Relaxed point defects in In3AsTe3 (Cm)

Each is one defect in a periodic cell, named by the atoms that it adds and removes. Nearby atoms may have rearranged, and its site needn't be the most stable one. Unless it was free, the lattice is the bulk crystal's, which may come from another functional.

In in place of one As atom (As7In25Te24, charge -2), relaxed in r2SCAN+rVV10:
56
Lattice="1.2161 8.6856 -7.4757 1.2161 -8.6856 -7.4757 -14.467 0 0.0684" pbc="T T T"
Te -9.403 0.056 -14.202
Te -6.387 -2.169 -12.552
Te 0.847 -0.009 -12.578
Te -6.391 2.15 -12.559
In 1.754 -2.184 -11.008
Te -2.574 0 -11
In 1.752 2.169 -11.012
Te -2.732 4.344 -10.952
In -5.553 -4.309 -10.924
Te -2.729 -4.343 -10.946
Te -9.949 -2.168 -10.926
In -5.431 -0.002 -10.935
Te -9.95 2.172 -10.931
In -5.554 4.287 -10.92
In -2.242 -6.507 -9.163
In -2.253 -2.148 -9.176
In -2.248 2.155 -9.178
In -2.247 6.508 -9.163
In -9.419 -4.321 -9.132
In -9.493 0.006 -9.058
In -9.428 4.325 -9.138
As 0.393 -6.514 -8.758
As 0.373 -2.195 -8.781
As 0.375 2.177 -8.782
As 0.389 6.494 -8.758
As -6.815 -4.361 -8.646
In -6.836 -0.033 -8.623
As -6.824 4.306 -8.645
In 1.197 -4.336 -7.451
In 1.199 4.318 -7.45
In 1.213 8.675 -7.473
In -6.057 -6.549 -7.441
In 1.073 -0.01 -7.45
In -6.062 6.492 -7.44
In -5.925 -2.191 -7.318
In -5.912 2.134 -7.33
Te -3.419 -6.524 -6.716
Te -10.638 -4.316 -6.693
Te -3.246 -2.294 -6.659
Te -3.246 2.383 -6.668
Te -10.639 4.442 -6.697
Te -3.425 6.61 -6.718
Te -10.811 0.062 -6.65
Te -0.417 -4.362 -5.076
Te -0.414 4.344 -5.075
Te -7.615 -2.224 -4.973
Te -0.498 -0.004 -5.038
Te -7.61 2.198 -4.982
Te -11.142 -2.185 -3.478
In 0.517 -2.176 -3.544
In -6.739 -0.008 -3.489
Te -3.927 0 -3.477
Te -11.135 2.197 -3.478
In 0.526 2.165 -3.543
In -10.677 0.004 -1.713
As -8.072 -0.025 -1.249

In in place of one As atom (As7In25Te24, charge -1, atomic moments summing to 0.6 μB), relaxed in r2SCAN+rVV10:
56
Lattice="1.2161 8.6856 -7.4757 1.2161 -8.6856 -7.4757 -14.467 0 0.0684" pbc="T T T"
In -12.032 -0.009 -14.873
Te -9.4 0.049 -14.182
Te -6.395 -2.173 -12.572
Te 0.835 -0.005 -12.581
Te -6.396 2.152 -12.569
Te -2.724 -4.348 -10.96
In 1.741 -2.176 -11.015
In -5.431 -0.013 -10.966
Te -2.577 -0.003 -10.979
In 1.741 2.167 -11.013
Te -2.725 4.345 -10.962
In -5.544 -4.296 -10.94
Te -9.96 -2.164 -10.922
Te -9.959 2.163 -10.922
In -5.544 4.279 -10.938
In -2.214 -6.513 -9.186
In -2.225 -2.169 -9.188
In -2.228 2.171 -9.187
In -2.215 6.512 -9.187
In -9.444 -4.313 -9.125
In -9.449 4.319 -9.133
In -9.527 -0.003 -9.046
As 0.409 -6.513 -8.755
As 0.387 -2.196 -8.769
As 0.384 2.179 -8.771
As 0.408 6.495 -8.755
As -6.823 -4.314 -8.662
In -6.856 -0.016 -8.661
As -6.829 4.285 -8.666
In -6.058 -6.519 -7.443
In 1.208 -4.34 -7.44
In 1.074 -0.008 -7.438
In 1.207 4.323 -7.441
In -6.061 6.486 -7.449
In -5.942 -2.183 -7.285
In -5.936 2.148 -7.292
Te -3.413 -6.549 -6.735
Te -10.628 -4.322 -6.67
Te -3.276 -2.367 -6.673
Te -3.277 2.417 -6.677
Te -10.631 4.432 -6.679
Te -3.418 6.598 -6.741
Te -10.809 0.053 -6.625
Te -0.413 -4.352 -5.076
Te -0.414 4.34 -5.075
Te -7.634 -2.214 -4.967
Te -0.493 -0.002 -5.031
Te -7.632 2.196 -4.968
Te -11.132 -2.185 -3.466
In 0.53 -2.173 -3.543
In -6.73 -0.006 -3.481
Te -3.92 -0.001 -3.494
Te -11.127 2.198 -3.465
In 0.536 2.17 -3.542
In -10.684 0.004 -1.697
As -8.068 -0.012 -1.24

In in place of one Te atom (As8In25Te23, charge +1), relaxed in r2SCAN+rVV10:
56
Lattice="1.2161 8.6856 -7.4757 1.2161 -8.6856 -7.4757 -14.467 0 0.0684" pbc="T T T"
In -12.061 -0.006 -14.566
Te -6.403 -2.094 -12.63
Te -6.411 2.171 -12.61
Te 0.634 0.012 -12.428
In -5.51 4.384 -11.071
In -5.476 -4.298 -11.035
In 1.691 -2.147 -10.954
In -5.495 0.046 -11.008
Te -9.965 2.146 -11
In 1.685 2.197 -10.971
Te -2.708 4.355 -11.002
Te -2.659 -4.32 -10.941
Te -9.957 -2.138 -10.886
Te -2.706 -0.008 -10.931
In -9.388 4.399 -9.352
In -2.187 -6.534 -9.156
In -9.418 -4.387 -9.154
In -2.282 2.208 -9.176
In -2.214 6.534 -9.213
In -2.222 -2.163 -9.115
In -9.446 0.053 -9.131
As -6.798 -4.303 -8.774
As -6.829 0.036 -8.758
As -6.805 4.386 -8.786
As 0.447 -6.585 -8.656
As 0.423 -2.18 -8.667
As 0.346 2.169 -8.724
As 0.41 6.589 -8.741
In -5.955 -6.475 -7.471
In -6.016 -2.134 -7.461
In -6.023 2.213 -7.467
In 1.05 4.376 -7.474
In -5.933 6.563 -7.496
In 1.194 -4.374 -7.403
In 1.19 0.02 -7.405
In -10.715 7.549 -6.891
Te -10.653 4.644 -6.836
Te -3.35 -6.445 -6.702
Te -10.62 -4.697 -6.722
Te -3.414 -2.126 -6.676
Te -10.644 0.438 -6.711
Te -3.414 2.203 -6.709
Te -3.325 6.476 -6.732
Te -7.663 -2.121 -5.127
Te -7.625 2.227 -5.1
Te -0.424 -4.319 -5.048
Te -0.392 0.009 -5.043
Te -0.354 4.302 -4.982
Te -11.09 -2.141 -3.644
In -6.611 0.034 -3.631
In 0.572 -2.165 -3.519
Te -3.822 0.028 -3.533
In -13.881 2.114 -3.369
Te -11.081 2.074 -3.385
In -10.485 -0.133 -1.611
As -7.866 0.04 -1.347

In in place of one Te atom (As8In25Te23, charge +3), relaxed in r2SCAN+rVV10:
56
Lattice="1.2161 8.6856 -7.4757 1.2161 -8.6856 -7.4757 -14.467 0 0.0684" pbc="T T T"
Te -9.722 0.472 -14.292
In -0.765 0.026 -13.62
Te -6.324 -2.072 -12.466
Te -6.331 2.095 -12.45
Te -2.772 -4.246 -11.074
In -5.578 -4.372 -10.999
Te -2.621 4.22 -10.992
In -5.218 0.006 -10.945
In -5.433 4.308 -10.922
Te -9.811 -2.13 -10.805
In -12.616 -1.56 -10.843
Te -2.344 0.032 -10.848
In -12.595 1.51 -10.814
Te -9.814 2.135 -10.557
In -9.428 -4.452 -9.237
In -2.068 -2.276 -9.129
As 0.319 -6.448 -8.97
In -1.912 2.263 -9.019
In -9.443 4.464 -8.996
In -9.198 -0.074 -8.925
As 0.411 6.507 -8.873
As -6.828 -4.336 -8.686
As 0.52 -2.176 -8.679
As -6.543 -0.016 -8.659
As -6.785 4.316 -8.669
As 0.702 2.227 -8.582
In 0.639 -8.608 -7.507
In 1.057 -4.439 -7.451
In -6.11 -6.544 -7.416
In -5.87 2.183 -7.356
In -6.089 6.532 -7.425
In -5.887 -2.201 -7.349
In -13.219 4.52 -7.276
In -13.205 -0.021 -7.227
Te -3.356 -6.265 -6.884
Te -3.343 6.31 -6.863
Te -10.719 -5.249 -6.797
Te -3.249 -2.334 -6.671
Te -10.644 5.409 -6.676
Te -10.596 -0.764 -6.644
Te -3.233 2.328 -6.643
Te -7.695 2.179 -5.152
Te -7.597 -2.281 -5.06
Te -0.449 -0.012 -5.05
Te -0.28 4.757 -4.954
Te -0.209 -4.757 -4.929
Te -11.117 2.18 -3.67
In 0.526 2.306 -3.694
In 0.54 -2.283 -3.643
In -6.849 -0.006 -3.567
Te -4.037 -0.015 -3.601
Te -11.108 -2.194 -3.487
In -3.468 2.222 -1.976
In -3.375 -2.199 -1.925
In -10.74 0.05 -1.822
As -8.121 -0.002 -1.254

In in place of one Te atom (As8In25Te23, charge -1), relaxed in r2SCAN+rVV10:
56
Lattice="1.2161 8.6856 -7.4757 1.2161 -8.6856 -7.4757 -14.467 0 0.0684" pbc="T T T"
In -11.694 -0.004 -14.744
In -9.073 0.051 -13.486
Te 0.738 -0.001 -12.553
Te -6.336 -2.188 -12.548
Te -6.327 2.176 -12.549
In -5.464 -4.376 -11.006
Te -2.656 -4.338 -11.014
In 1.69 -2.14 -11.034
In -5.453 -0.006 -10.987
Te -2.647 -0.006 -10.97
In 1.69 2.142 -11.033
Te -2.658 4.333 -11.016
In -5.467 4.37 -11.002
Te -9.952 -2.198 -10.84
Te -9.954 2.215 -10.836
In -2.177 -6.541 -9.237
In -9.457 -4.496 -9.197
In -2.192 -2.202 -9.185
In -2.194 2.198 -9.19
In -9.455 4.499 -9.174
In -2.178 6.535 -9.237
In -9.454 0.009 -9.122
As 0.409 -6.611 -8.773
As -6.827 -4.389 -8.761
As -6.825 4.377 -8.753
As 0.409 6.602 -8.768
As 0.443 -2.203 -8.727
As -6.83 -0.007 -8.75
As 0.437 2.197 -8.73
In -5.999 -6.611 -7.523
In 1.186 -4.442 -7.499
In -6.051 -2.206 -7.462
In -6.044 2.189 -7.462
In 1.185 4.434 -7.497
In -5.999 6.6 -7.515
In 1.18 0 -7.437
Te -3.379 -6.478 -6.792
Te -10.646 -4.95 -6.75
Te -3.417 -2.135 -6.758
Te -3.41 2.183 -6.758
Te -3.377 6.515 -6.788
Te -10.643 0.04 -6.68
Te -10.652 4.925 -6.729
Te -0.389 -4.352 -5.105
Te -7.659 -2.187 -5.097
Te -0.415 -0.003 -5.091
Te -7.647 2.172 -5.096
Te -0.391 4.349 -5.102
Te -11.132 -2.118 -3.558
Te -3.9 -0.005 -3.573
Te -11.132 2.116 -3.574
In 0.544 -2.181 -3.537
In -6.705 -0.009 -3.524
In 0.546 2.18 -3.541
In -10.997 -0.002 -1.444
As -8.168 -0.009 -1.36

In in place of one Te atom (As8In25Te23, charge -3), loosely relaxed in r2SCAN+rVV10:
56
Lattice="1.2161 8.6856 -7.4757 1.2161 -8.6856 -7.4757 -14.467 0 0.0684" pbc="T T T"
In 2.302 -0.004 -14.199
Te -9.286 0.018 -14.032
In -0.52 0.034 -13.075
Te -6.437 -2.224 -12.56
Te -6.427 2.212 -12.561
In 1.699 -1.674 -11.614
In 1.722 1.65 -11.611
In -5.472 -4.347 -10.951
Te -2.661 -4.331 -10.996
In -5.671 -0.006 -10.972
Te -2.654 4.333 -10.986
Te -2.847 -0.001 -10.906
In -5.465 4.335 -10.949
Te -9.831 -2.165 -10.804
Te -9.819 2.15 -10.802
In -1.971 -6.508 -9.267
In -2.049 -2.183 -9.181
In -2.044 2.179 -9.182
In -1.974 6.51 -9.25
As 0.558 -2.127 -9.055
As 0.565 2.121 -9.065
In -9.513 -4.307 -9.045
In -9.54 -0.008 -9.03
In -9.514 4.301 -9.047
As 0.571 -6.647 -8.665
As -6.836 -4.367 -8.7
As -6.88 -0.012 -8.651
As -6.836 4.35 -8.701
As 0.572 6.639 -8.658
In 1.099 -4.26 -7.575
In 1.122 0 -7.568
In 1.107 4.252 -7.578
In -6.024 -6.545 -7.434
In -5.96 -2.187 -7.444
In -5.96 2.171 -7.449
In -6.024 6.524 -7.425
Te -3.344 -6.296 -6.858
Te -3.322 -2.155 -6.761
Te -3.322 2.201 -6.765
Te -3.341 6.352 -6.834
Te -10.736 -4.331 -6.624
Te -10.738 0.011 -6.594
Te -10.732 4.37 -6.622
Te -0.327 -4.33 -5.101
Te -7.585 -2.182 -5.065
Te -0.325 0.001 -5.087
Te -7.578 2.161 -5.065
Te -0.33 4.295 -5.112
In 0.538 -2.202 -3.526
In -6.652 -0.012 -3.51
Te -3.848 -0.007 -3.515
In 0.557 2.196 -3.521
Te -11.086 -2.188 -3.369
Te -11.074 2.171 -3.363
In -10.718 -0.012 -1.573
As -8.021 -0.014 -1.27

In in place of one Te atom (As8In25Te23, charge -2, atomic moments summing to 0.6 μB), loosely relaxed in r2SCAN+rVV10:
56
Lattice="1.2161 8.6856 -7.4757 1.2161 -8.6856 -7.4757 -14.467 0 0.0684" pbc="T T T"
In 2.262 -0.062 -14.334
Te -9.349 0.024 -14.071
In -0.585 0.097 -13.139
Te -6.414 -2.219 -12.555
Te -6.427 2.197 -12.548
In 1.784 -1.567 -11.444
In 1.685 1.551 -11.393
In -5.466 -4.35 -10.953
Te -2.652 -4.321 -11.004
In -5.637 -0.01 -10.962
In -5.464 4.33 -10.956
Te -2.652 4.321 -10.994
Te -2.817 -0.002 -10.898
Te -9.818 -2.15 -10.845
Te -9.883 2.13 -10.848
In -2.002 -6.496 -9.271
In -2.002 6.493 -9.258
In -2.059 -2.191 -9.176
In -2.075 2.187 -9.167
In -9.507 -4.31 -9.088
In -9.509 4.296 -9.093
As 0.552 -2.142 -8.999
In -9.497 -0.001 -9.044
As 0.528 2.143 -8.95
As 0.551 -6.645 -8.701
As -6.837 -4.356 -8.709
As -6.832 4.339 -8.71
As 0.56 6.596 -8.737
As -6.849 -0.007 -8.641
In 1.152 -4.308 -7.569
In 1.135 -0.009 -7.531
In 1.155 4.301 -7.536
In -6.057 -6.551 -7.445
In -5.957 -2.194 -7.428
In -5.962 2.181 -7.423
In -6.024 6.525 -7.434
Te -3.376 -6.234 -6.869
Te -3.332 6.338 -6.819
Te -3.311 -2.123 -6.747
Te -3.319 2.207 -6.738
Te -10.689 -4.321 -6.646
Te -10.712 0.007 -6.614
Te -10.678 4.367 -6.644
Te -0.283 -4.477 -5.105
Te -7.584 -2.186 -5.06
Te -0.351 -0.001 -5.093
Te -7.59 2.163 -5.054
Te -0.275 4.457 -5.064
In 0.545 -2.251 -3.589
In -6.668 -0.012 -3.504
Te -3.863 -0.009 -3.499
In 0.549 2.225 -3.549
Te -11.088 -2.19 -3.406
Te -11.088 2.167 -3.4
In -10.75 -0.015 -1.598
As -8.049 -0.021 -1.273

As in place of one In atom (As9In23Te24, charge +2), relaxed in r2SCAN+rVV10:
56
Lattice="1.2161 8.6856 -7.4757 1.2161 -8.6856 -7.4757 -14.467 0 0.0684" pbc="T T T"
Te 0.847 0.052 -12.814
Te -6.455 -2.195 -12.541
Te -6.383 2.193 -12.488
In 1.697 -2.177 -11.173
Te -9.944 -2.061 -11.243
In 1.729 2.154 -11.064
Te -2.673 -4.456 -10.954
In -5.47 -4.378 -11.014
Te -2.679 -0.053 -10.986
In -5.489 -0.031 -10.999
In -5.404 4.327 -10.938
Te -2.61 4.266 -10.913
Te -9.936 2.214 -10.819
In -9.297 -4.231 -9.528
In -2.343 -2.237 -9.204
In -9.413 -0.088 -9.234
In -2.291 -6.645 -9.13
In -2.25 2.064 -9.13
In -2.26 6.431 -9.117
In -9.422 4.389 -9.021
As 0.31 -2.177 -8.915
As 0.404 2.087 -8.795
As 0.416 -6.66 -8.724
As -6.79 -4.319 -8.742
As -6.819 -0.002 -8.73
As -6.796 4.348 -8.708
As 0.357 6.568 -8.654
In 1.045 -4.33 -7.569
In 1.171 -0.098 -7.509
In 1.164 4.306 -7.487
As -13.102 -8.609 -7.387
In -6.003 -6.492 -7.384
In -6.03 -2.145 -7.386
In -6.028 2.175 -7.407
In -6.01 6.495 -7.382
Te -10.62 -4.179 -6.984
Te -10.614 -7.212 -6.775
Te -10.657 -0.852 -6.839
Te -3.378 -6.444 -6.655
Te -3.395 -2.186 -6.702
Te -3.408 2.131 -6.676
Te -10.703 3.838 -6.678
Te -3.398 6.533 -6.65
Te -0.334 -4.295 -5.077
Te -0.39 -0.023 -5.105
Te -0.482 4.277 -5.115
Te -7.619 -2.219 -5.001
Te -7.647 2.12 -5.047
In 0.542 2.147 -3.571
Te -11.112 2.194 -3.634
Te -3.9 -0.094 -3.471
In -6.704 -0.026 -3.485
In 0.479 -2.126 -3.438
Te -11.187 -2.011 -3.134
In -10.59 0.315 -1.576
As -7.996 0.02 -1.19

As in place of one In atom (As9In23Te24, charge -2), relaxed in r2SCAN+rVV10:
56
Lattice="1.2161 8.6856 -7.4757 1.2161 -8.6856 -7.4757 -14.467 0 0.0684" pbc="T T T"
Te -9.02 0.058 -13.852
Te -6.404 -2.157 -12.522
Te 0.762 -0.002 -12.544
Te -6.421 2.14 -12.527
In 1.691 -2.102 -11.058
In -5.448 -4.322 -11.009
In -5.43 -0.002 -10.968
Te -2.623 0.002 -10.975
In 1.696 2.093 -11.049
In -5.453 4.305 -11.005
Te -2.639 -4.37 -10.891
Te -9.946 -2.19 -10.934
Te -9.944 2.189 -10.923
Te -2.641 4.371 -10.897
In -2.166 -2.159 -9.154
In -9.445 -0.005 -9.174
In -2.165 2.17 -9.156
In -2.163 -6.534 -9.074
In -9.442 -4.339 -9.145
In -9.443 4.337 -9.132
In -2.161 6.537 -9.087
As 0.496 -6.622 -8.782
As 0.491 6.606 -8.785
As -6.815 -4.379 -8.748
As 0.456 -2.221 -8.742
As -6.823 -0.015 -8.733
As 0.455 2.205 -8.736
As -6.813 4.355 -8.738
In -6.112 -6.653 -7.52
In -6.097 6.628 -7.516
In -13.225 -4.434 -7.42
In -6.038 -2.207 -7.43
In -13.233 -0.01 -7.416
In -6.039 2.175 -7.431
In -13.235 4.421 -7.418
Te -3.503 -6.491 -6.7
Te -10.599 -4.325 -6.68
Te -3.399 -2.12 -6.727
Te -10.593 0.044 -6.706
Te -3.399 2.182 -6.727
Te -10.608 4.423 -6.671
Te -3.484 6.539 -6.702
Te -0.429 -4.445 -5.186
Te -0.439 4.425 -5.18
Te -0.368 -0.009 -5.122
Te -7.584 -2.169 -5.03
Te -7.581 2.151 -5.028
In 0.469 -2.273 -3.628
In 0.468 2.255 -3.628
Te -11.184 -2.185 -3.451
In -6.678 -0.009 -3.402
Te -3.863 0.005 -3.431
Te -11.188 2.172 -3.449
In -11.391 -0.006 -1.62
As -8.33 -0.018 -1.368
As -13.878 -0.005 -0.381

As in place of one In atom (As9In23Te24, charge -4), loosely relaxed in r2SCAN+rVV10:
56
Lattice="1.2161 8.6856 -7.4757 1.2161 -8.6856 -7.4757 -14.467 0 0.0684" pbc="T T T"
Te -8.715 0.554 -13.844
Te -6.602 -2.029 -12.64
Te 0.776 -0.084 -12.565
Te -6.418 2.286 -12.548
In -5.484 -4.196 -11.188
In -5.511 0.052 -11.063
Te -10.029 -2.176 -10.951
In 1.596 -2.184 -10.995
Te -2.692 0.018 -11.012
In 1.623 2.031 -11.024
Te -10.005 2.192 -10.954
In -5.398 4.37 -10.982
Te -2.717 -4.386 -10.869
Te -2.619 4.462 -10.899
In -9.466 -4.375 -9.18
In -2.209 -2.181 -9.196
In -9.486 -0.003 -9.213
In -2.207 2.193 -9.208
In -9.489 4.348 -9.195
In -2.199 6.618 -9.112
In -1.838 -6.414 -8.961
As -6.839 -4.368 -8.882
As -6.859 -0.018 -8.796
As -6.857 4.376 -8.772
As 0.394 -2.362 -8.666
As 0.397 2.117 -8.698
As 0.434 6.641 -8.721
As 0.779 -7.218 -8.394
In -6.126 -6.588 -7.587
As -12.13 8.124 -7.644
In 1.219 -4.73 -7.543
In -6.073 -2.237 -7.503
In 1.181 -0.126 -7.462
In -6.09 2.178 -7.487
In 1.113 4.389 -7.489
In -6.148 6.628 -7.527
Te -10.667 -3.998 -6.77
Te -3.454 -2.006 -6.766
Te -10.647 0.311 -6.76
Te -3.45 2.264 -6.78
Te -10.676 4.704 -6.761
Te -3.555 -6.435 -6.742
Te -3.543 6.564 -6.718
Te -0.412 -4.493 -5.166
Te -7.595 -2.159 -5.079
Te -0.37 -0.076 -5.063
Te -7.653 2.183 -5.109
Te -0.402 4.23 -5.027
Te -11.192 -2.244 -3.596
In 0.44 -2.34 -3.544
In -6.675 0.038 -3.497
Te -3.9 0.128 -3.384
Te -11.21 2.129 -3.437
In 0.43 2.07 -3.336
In -11.138 -0.112 -1.63
As -8.29 -0.008 -1.431

As in place of one In atom (As9In23Te24, charge +1, atomic moments summing to 0.6 μB), loosely relaxed in r2SCAN+rVV10:
56
Lattice="1.2161 8.6856 -7.4757 1.2161 -8.6856 -7.4757 -14.467 0 0.0684" pbc="T T T"
Te 0.855 0.052 -12.733
Te -6.461 -2.196 -12.585
Te -6.426 2.151 -12.565
In 1.729 -2.158 -11.11
Te -9.92 -2.117 -11.119
In -5.481 -4.367 -11.048
Te -2.676 -4.412 -10.958
In -5.485 -0.038 -11.047
Te -2.673 -0.04 -10.989
In 1.722 2.174 -11.038
In -5.466 4.312 -11.013
Te -2.669 4.28 -10.959
Te -9.938 2.201 -10.874
In -9.385 -4.281 -9.335
In -2.283 -2.212 -9.188
In -9.429 -0.048 -9.208
In -2.263 2.11 -9.158
In -2.249 -6.581 -9.129
In -9.436 4.353 -9.055
In -2.237 6.424 -9.146
As 0.361 -2.153 -8.852
As -6.803 -4.333 -8.775
As -6.811 -0.009 -8.774
As 0.378 2.132 -8.784
As 0.43 -6.549 -8.702
As -6.807 4.336 -8.747
As 0.371 6.545 -8.669
In -6.022 -6.512 -7.451
In 1.168 -4.288 -7.502
In 1.177 -0.023 -7.487
In 1.159 4.323 -7.475
As -13.13 -8.568 -7.373
In -6.02 -2.163 -7.438
In -6.025 2.162 -7.445
In -6.01 6.499 -7.434
Te -10.592 -4.135 -6.82
Te -10.639 -0.429 -6.754
Te -10.579 -7.76 -6.678
Te -3.412 -6.496 -6.677
Te -3.396 -2.183 -6.71
Te -3.409 2.136 -6.696
Te -10.691 3.964 -6.664
Te -3.401 6.505 -6.686
Te -0.374 -4.324 -5.102
Te -7.618 -2.193 -5.059
Te -0.387 -0.012 -5.081
Te -7.64 2.127 -5.079
Te -0.451 4.312 -5.083
In 0.459 -2.173 -3.46
Te -3.88 -0.061 -3.456
In -6.682 -0.022 -3.526
Te -11.117 2.173 -3.534
In 0.54 2.158 -3.539
Te -11.191 -2.115 -3.267
In -10.641 0.124 -1.598
As -8.015 -0.007 -1.26

As in place of one In atom (As9In23Te24, charge -3, atomic moments summing to 0.5 μB), loosely relaxed in r2SCAN+rVV10:
56
Lattice="1.2161 8.6856 -7.4757 1.2161 -8.6856 -7.4757 -14.467 0 0.0684" pbc="T T T"
Te -8.803 0.507 -13.858
Te -6.47 -2.114 -12.561
Te 0.78 -0.064 -12.562
Te -6.405 2.22 -12.545
In -5.44 -4.275 -11.063
In 1.647 -2.154 -11.015
Te -9.977 -2.144 -10.951
In -5.489 0.031 -11.004
Te -2.679 -0.026 -10.984
In 1.642 2.041 -11.033
In -5.449 4.354 -10.993
Te -2.654 -4.408 -10.886
Te -9.988 2.223 -10.937
Te -2.665 4.359 -10.934
In -9.46 -4.344 -9.188
In -2.179 -2.202 -9.169
In -9.474 0.02 -9.195
In -2.199 2.151 -9.189
In -9.494 4.373 -9.174
In -2.213 6.516 -9.156
In -2.021 -6.564 -9.028
As -6.833 -4.359 -8.81
As -6.851 0.007 -8.753
As -6.861 4.395 -8.76
As 0.394 6.577 -8.769
As 0.431 -2.345 -8.694
As 0.408 2.102 -8.713
As 0.642 -6.978 -8.561
As -12.307 8.326 -7.712
In -6.116 -6.61 -7.568
In -6.057 -2.203 -7.469
In 1.202 -0.124 -7.457
In -6.07 2.213 -7.468
In 1.112 4.365 -7.517
In -6.114 6.641 -7.523
In -13.206 -4.637 -7.422
Te -3.435 2.185 -6.759
Te -3.528 -6.508 -6.722
Te -10.623 -3.997 -6.744
Te -3.43 -2.109 -6.746
Te -10.639 0.327 -6.746
Te -10.7 4.721 -6.739
Te -3.502 6.502 -6.743
Te -0.419 -4.481 -5.172
Te -7.599 -2.141 -5.064
Te -0.379 -0.059 -5.088
Te -7.628 2.207 -5.08
Te -0.424 4.309 -5.08
In 0.449 -2.319 -3.565
Te -11.182 -2.19 -3.553
In -6.695 0.043 -3.47
Te -3.901 0.031 -3.453
In 0.448 2.137 -3.466
Te -11.194 2.179 -3.461
In -11.224 -0.048 -1.62
As -8.301 -0.003 -1.41

As in place of one Te atom (As9In24Te23, charge +1), relaxed in r2SCAN+rVV10:
56
Lattice="1.2161 8.6856 -7.4757 1.2161 -8.6856 -7.4757 -14.467 0 0.0684" pbc="T T T"
Te 0.91 -0.025 -12.595
Te -6.346 -2.169 -12.469
Te -6.393 2.093 -12.507
In 1.776 -2.154 -10.979
In 1.731 2.18 -11.04
In -5.539 4.34 -11.017
Te -2.735 4.329 -10.999
In -5.387 -4.333 -10.941
Te -2.579 -4.34 -10.897
In -5.374 -0.012 -10.943
Te -2.567 -0.024 -10.902
Te -9.921 2.19 -10.918
Te -9.893 -2.172 -10.72
In -9.386 4.487 -9.344
In -2.231 2.212 -9.154
In -2.355 6.527 -9.234
In -2.228 -6.578 -9.146
In -9.406 -4.436 -9.071
In -2.123 -2.182 -9.075
In -9.392 0.078 -9.054
As 0.284 6.553 -8.889
As 0.417 -6.596 -8.758
As 0.415 2.194 -8.767
As -6.779 -4.363 -8.711
As 0.541 -2.184 -8.667
As -6.764 -0.006 -8.708
As -6.824 4.353 -8.722
In 1.075 4.448 -7.552
In -13.16 8.585 -7.453
In -6.026 -6.555 -7.425
In -13.222 -4.441 -7.374
In -5.99 -2.189 -7.403
In -6.01 2.169 -7.406
In -6.022 6.535 -7.415
In -13.213 0.052 -7.344
Te -10.693 5.252 -6.91
As -10.657 7.958 -6.855
Te -3.404 -6.518 -6.695
Te -10.639 -5.121 -6.711
Te -3.373 -2.126 -6.663
Te -10.628 0.714 -6.687
Te -3.387 2.269 -6.694
Te -3.389 6.561 -6.724
Te -0.436 -4.376 -5.133
Te -7.703 -2.188 -5.112
Te -0.44 0.016 -5.127
Te -0.339 4.363 -5.068
Te -7.618 2.245 -5.041
Te -11.147 -2.139 -3.733
In 0.497 -2.186 -3.624
In -6.801 -0.007 -3.535
Te -3.996 0.018 -3.531
In 0.527 2.142 -3.547
Te -11.131 2.112 -3.431
In -10.747 -0.144 -1.708
As -8.112 -0.023 -1.26

As in place of one Te atom (As9In24Te23, charge +3), loosely relaxed in r2SCAN+rVV10:
56
Lattice="1.2161 8.6856 -7.4757 1.2161 -8.6856 -7.4757 -14.467 0 0.0684" pbc="T T T"
In -11.997 -0.001 -14.809
Te -9.364 0.02 -14.118
Te -6.417 -2.134 -12.46
Te 0.883 -0.004 -12.511
Te -6.416 2.14 -12.462
As -2.642 0.006 -11.149
In -5.482 -4.323 -10.982
Te -9.908 -2.23 -10.958
In 1.756 -2.224 -11.014
In -5.245 0.004 -10.98
Te -9.907 2.229 -10.959
In 1.756 2.219 -11.013
In -5.487 4.335 -10.983
Te -2.691 -4.34 -10.839
Te -2.696 4.348 -10.832
In -2.107 -1.902 -9.456
In -2.109 1.912 -9.453
In -2.107 -6.576 -9.199
In -9.551 0.001 -9.239
In -2.108 6.585 -9.197
In -9.423 -4.328 -9.084
In -9.419 4.33 -9.08
As -6.906 -0.001 -8.895
As 0.429 2.164 -8.75
As 0.474 -6.519 -8.723
As -6.738 -4.341 -8.672
As 0.43 -2.165 -8.75
As -6.734 4.339 -8.669
As 0.475 6.515 -8.723
In -6.19 -2.058 -7.452
In -6.186 2.056 -7.451
In -6.159 -6.581 -7.393
In 1.201 -4.325 -7.42
In -13.206 0 -7.393
In 1.203 4.325 -7.42
In -6.157 6.586 -7.391
Te -3.427 -1.413 -6.895
Te -3.422 1.405 -6.895
Te -3.438 -7.213 -6.751
Te -10.566 0.034 -6.711
Te -3.437 7.217 -6.748
Te -10.627 -4.273 -6.645
Te -10.626 4.324 -6.64
Te -0.493 -4.346 -5.125
Te -0.303 -0.006 -5.056
Te -0.491 4.336 -5.125
Te -7.641 -2.165 -5.019
Te -7.635 2.174 -5.018
In 0.535 -2.223 -3.546
In -6.703 0.005 -3.492
Te -3.885 0.004 -3.525
In 0.535 2.215 -3.546
Te -11.122 -2.214 -3.429
Te -11.124 2.21 -3.432
In -10.783 0 -1.69
As -8.141 -0.001 -1.298
